Relaxed structures from a DFT study of the aqueous equilibrium [Ce(NH2OH)(H2O)7]³⁺ ⇌ [Ce(NH2O)(H2O)6]²⁺ + H2O + H⁺; ligand, in any protonation state: hydroxylamine

They can include metastable forms and fragments. Learned potentials proposed many of the starting structures.

A dissolved species (1 Ce, 16 H, 1 N and 8 O atoms, charge +2, doublet), relaxed in B3LYP-D4 in a continuum of water:
26
pbc="F F F"
Ce 0.032 -0.03 0.037
N 1.959 -1.648 -0.056
O 1.985 -0.72 1.022
H 2.806 -1.539 -0.622
H 1.953 -2.603 0.315
O -2.534 0.484 0.694
O -1.433 -2.076 -0.738
O 0.151 -0.367 -2.579
O 0.321 1.658 1.998
O -0.694 -1.512 2.1
O 1.878 1.629 -0.899
O -1.02 2.12 -1.099
H -3.116 -0.283 0.579
H -2.691 0.783 1.604
H -1.165 -2.469 -1.584
H -1.467 -2.815 -0.111
H 0.115 0.464 -3.078
H 0.954 -0.813 -2.894
H 0.195 2.593 1.769
H 1.18 1.622 2.448
H -1.586 -1.336 2.44
H -0.109 -1.443 2.87
H 2.769 1.349 -0.637
H 1.912 1.705 -1.866
H -1.868 2.293 -0.658
H -0.527 2.954 -1.054

A dissolved species (1 Ce, 16 H, 1 N and 8 O atoms, charge +2, doublet), relaxed in B3LYP-D4 in a continuum of water:
26
pbc="F F F"
Ce 0.042 -0.031 0.025
N 1.937 -1.688 -0.028
O 2.031 -0.679 0.97
H 2.759 -1.644 -0.638
H 1.931 -2.61 0.419
O -2.49 0.49 0.789
O -1.499 -1.997 -0.799
O 0.264 -0.417 -2.573
O 0.321 1.65 1.997
O -0.613 -1.574 2.066
O 1.849 1.685 -0.893
O -1.076 2.077 -1.124
H -3.102 -0.253 0.663
H -2.612 0.762 1.712
H -1.18 -2.404 -1.619
H -1.599 -2.73 -0.171
H -0.044 0.331 -3.11
H 1.167 -0.593 -2.882
H 0.168 2.582 1.773
H 1.189 1.635 2.431
H -1.512 -1.426 2.399
H -0.035 -1.47 2.838
H 2.732 1.369 -0.646
H 1.876 1.781 -1.857
H -1.906 2.23 -0.644
H -0.6 2.922 -1.099

A dissolved species with 12 outer waters (1 Ce, 40 H, 1 N and 20 O atoms, charge +2, doublet), relaxed in B3LYP-D4 in a continuum of water:
62
pbc="F F F"
Ce 1.571 -1.305 -0.16
N 3.395 -3.005 -0.578
O 3.08 -2.722 0.783
H 4.383 -2.796 -0.747
H 3.252 -4.003 -0.756
O -0.72 -0.079 0.062
O 0.032 -3.345 -0.572
O 0.851 -1.471 -2.692
O 2.295 0.906 1.094
O 0.652 -1.612 2.291
O 3.099 0.164 -1.719
O 1.16 2.096 -1.177
H -1.433 -0.734 0.262
H -0.788 0.609 0.772
H -0.683 -3.071 -1.179
H -0.426 -3.588 0.27
H -0.107 -1.689 -2.756
H 0.96 -0.625 -3.151
H 1.957 1.59 0.478
H 1.965 1.152 1.991
H 0.015 -0.892 2.422
H 1.322 -1.481 3.013
H 3.879 0.371 -1.156
H 2.551 0.981 -1.708
H 0.375 1.526 -1.135
H 0.883 2.879 -1.705
O 0.26 4.185 -2.751
H -0.086 4.967 -2.292
H 0.894 4.535 -3.398
O 2.396 -0.868 4.208
H 2.003 0.033 4.155
H 2.211 -1.178 5.107
O -1.85 -2.122 -2.406
H -2.323 -2.574 -3.121
H -2.15 -1.177 -2.429
O -4.379 0.385 -0.157
H -3.784 0.566 -0.927
H -5.286 0.442 -0.493
O -3.677 1.417 2.303
H -3.969 1.06 1.43
H -3.912 0.732 2.948
O -1.764 2.542 -3.791
H -1.452 2.209 -4.646
H -1.044 3.131 -3.469
O 4.931 0.573 0.331
H 4.084 0.768 0.793
H 5.444 1.394 0.377
O -2.832 -1.866 0.347
H -3.541 -1.19 0.263
H -2.689 -2.182 -0.566
O -2.409 0.533 -2.045
H -1.703 0.51 -1.361
H -2.162 1.254 -2.677
O 1.221 1.539 3.544
H 0.321 1.644 3.149
H 1.448 2.401 3.927
O -1.023 1.793 2.013
H -1.994 1.674 2.196
H -0.945 2.674 1.616
O -1.246 -3.624 1.858
H -0.568 -3.002 2.201
H -1.949 -3.035 1.513

A dissolved species with 12 outer waters (1 Ce, 40 H, 1 N and 20 O atoms, charge +2, doublet), relaxed in B3LYP-D4 in a continuum of water:
62
pbc="F F F"
Ce -0.618 -0.498 -0.003
N 1.025 -2.384 -0.494
O 1.459 -1.501 0.535
H 1.726 -2.397 -1.241
H 0.958 -3.331 -0.111
O -3.045 0.222 0.894
O -2.24 -2.482 -0.707
O -0.877 -0.718 -2.537
O 0.014 0.988 2.066
O -1.117 -1.921 2.197
O 1.213 1.168 -0.977
O -1.667 1.963 -0.635
H -3.782 -0.37 0.611
H -3.034 0.24 1.874
H -1.987 -2.763 -1.6
H -2.146 -3.276 -0.119
H -1.273 0.092 -2.926
H -0.032 -0.851 -3.041
H 0.188 1.9 1.732
H 0.774 0.754 2.648
H -1.602 -1.336 2.817
H -0.243 -2.101 2.633
H 2.121 0.821 -0.829
H 1.174 1.444 -1.924
H -2.438 1.788 -0.062
H -1.099 2.619 -0.168
O 1.435 -2.366 3.033
H 1.683 -1.534 3.487
H 1.563 -2.135 2.071
O 3.515 -0.221 -0.386
H 4.209 -0.026 0.26
H 2.808 -0.761 0.091
O 1.56 5.727 0.892
H 1.466 6.285 0.103
H 2.515 5.706 1.06
O 0.396 3.242 0.61
H 0.916 2.682 -0.01
H 0.842 4.118 0.679
O 0.99 1.919 -3.616
H 0.009 2.026 -3.657
H 1.37 2.758 -3.918
O -1.716 1.823 -3.32
H -2.48 2.188 -3.789
H -1.837 2.032 -2.361
O -1.903 -4.333 1.219
H -2.723 -4.694 1.589
H -1.694 -3.535 1.762
O 1.408 -0.824 -4.012
H 1.448 0.155 -3.999
H 2.216 -1.128 -3.532
O -2.211 0.273 3.506
H -1.406 0.73 3.167
H -2.402 0.64 4.381
O 3.619 -1.747 -2.643
H 3.733 -1.18 -1.842
H 4.452 -1.678 -3.133
O 2.015 0.287 3.837
H 1.843 0.62 4.732
H 2.921 0.569 3.635
O -4.784 -1.532 -0.281
H -3.95 -2.002 -0.52
H -5.278 -2.157 0.27

A dissolved species with 12 outer waters (1 Ce, 38 H, 1 N and 19 O atoms, charge +2, doublet), relaxed in B3LYP-D4 in a continuum of water:
59
pbc="F F F"
Ce -0.969 2.428 -1.005
N -2.607 3.617 -2.496
O -1.294 4.163 -2.415
H -3.287 4.324 -2.198
H -2.812 3.376 -3.47
O 0.232 3.472 1.022
O -2.73 3.305 0.667
O -1.608 -0.512 1.651
O 0.801 0.589 -0.342
O -0.552 1.019 -3.131
O -2.601 0.459 -0.679
H 0.415 0.91 -3.201
H 0.066 2.829 1.761
H 1.288 0.37 -1.186
H -2.326 0.077 0.195
H -2.514 3.111 1.593
H -2.236 -0.853 2.306
H -0.887 0.113 -2.96
H 0.266 -0.198 -0.155
H -3.601 2.866 0.495
H 1.196 3.524 0.933
H -2.393 -0.242 -1.336
H -1.109 0.209 2.113
O 2.573 -2.673 2.123
H 3.283 -3.193 2.528
H 1.722 -3.109 2.385
O 1.914 -2.783 -0.557
H 2.268 -1.984 -0.975
H 2.298 -2.784 0.349
O 2.951 -0.023 1.353
H 2.798 -0.954 1.635
H 2.156 0.219 0.825
O -4.896 1.875 -0.161
H -5.452 1.434 0.499
H -4.222 1.207 -0.423
O 4.407 -0.296 -1.034
H 3.985 -0.236 -0.144
H 4.785 -1.188 -1.073
O -0.762 -2.645 0.039
H -0.962 -1.882 0.625
H 0.207 -2.605 -0.162
O -0.319 1.574 2.882
H -0.858 1.903 3.618
H 0.577 1.378 3.274
O -1.545 -1.551 -2.335
H -1.317 -2.031 -1.493
H -2.221 -2.088 -2.777
O 2.168 0.094 -2.602
H 1.86 -0.773 -2.96
H 3.035 -0.077 -2.16
O 0.15 -3.883 2.502
H -0.296 -3.586 1.681
H -0.406 -3.549 3.223
O 2.207 1.163 3.715
H 2.335 0.507 4.417
H 2.568 0.739 2.895
O 0.948 -2.182 -3.578
H 1.266 -2.967 -3.107
H 0.063 -2.005 -3.19

A dissolved species with 12 outer waters (1 Ce, 38 H, 1 N and 19 O atoms, charge +2, doublet), relaxed in B3LYP-D4 in a continuum of water:
59
pbc="F F F"
Ce -0.039 0.255 0.018
N -1.277 1.709 -1.653
O -0.971 2.356 -0.424
H -2.292 1.714 -1.79
H -0.842 2.23 -2.42
O 1.927 1.251 1.417
O -0.898 0.888 2.386
O 0.558 -1.98 1.239
O 1.759 1.007 -1.643
O -0.356 -1.483 -1.875
O -2.435 -0.811 0.283
H -0.11 -2.385 -1.565
H 1.64 2.095 1.857
H 1.919 0.373 -2.378
H -2.661 -0.956 1.237
H -1.511 0.199 2.727
H 0.804 -2.652 0.557
H -1.243 -1.535 -2.323
H 2.637 1.263 -1.285
H -1.465 1.687 2.271
H 2.724 1.485 0.891
H -2.418 -1.694 -0.119
H 1.361 -1.791 1.788
O -2.759 -1.49 -3.111
H -3.313 -0.806 -2.662
H -2.681 -1.194 -4.03
O -2.692 -1.147 2.947
H -3.494 -1.173 3.488
H -2.204 -1.998 3.1
O 0.703 4.39 -0.216
H 0.051 3.654 -0.4
H 0.216 5.212 -0.377
O 4.036 1.808 -0.289
H 4.842 1.27 -0.254
H 4.34 2.725 -0.389
O 2.52 -1.024 2.84
H 3.448 -1.258 2.689
H 2.401 -0.139 2.417
O 3.077 -3.263 -2.428
H 2.732 -2.451 -2.87
H 3.87 -2.977 -1.951
O -2.526 2.981 1.624
H -2.059 2.833 0.756
H -2.304 3.888 1.883
O -4.108 0.367 -1.567
H -3.642 0.013 -0.774
H -5.05 0.206 -1.409
O 0.914 -3.687 -0.847
H 0.68 -4.626 -0.801
H 1.746 -3.626 -1.386
O 1.114 3.649 2.381
H 0.24 3.55 2.79
H 0.932 4.024 1.481
O -1.117 -3.323 2.969
H -0.468 -2.881 2.367
H -0.622 -3.514 3.78
O 1.803 -1.046 -3.471
H 0.925 -1.235 -3.054
H 1.637 -0.938 -4.42
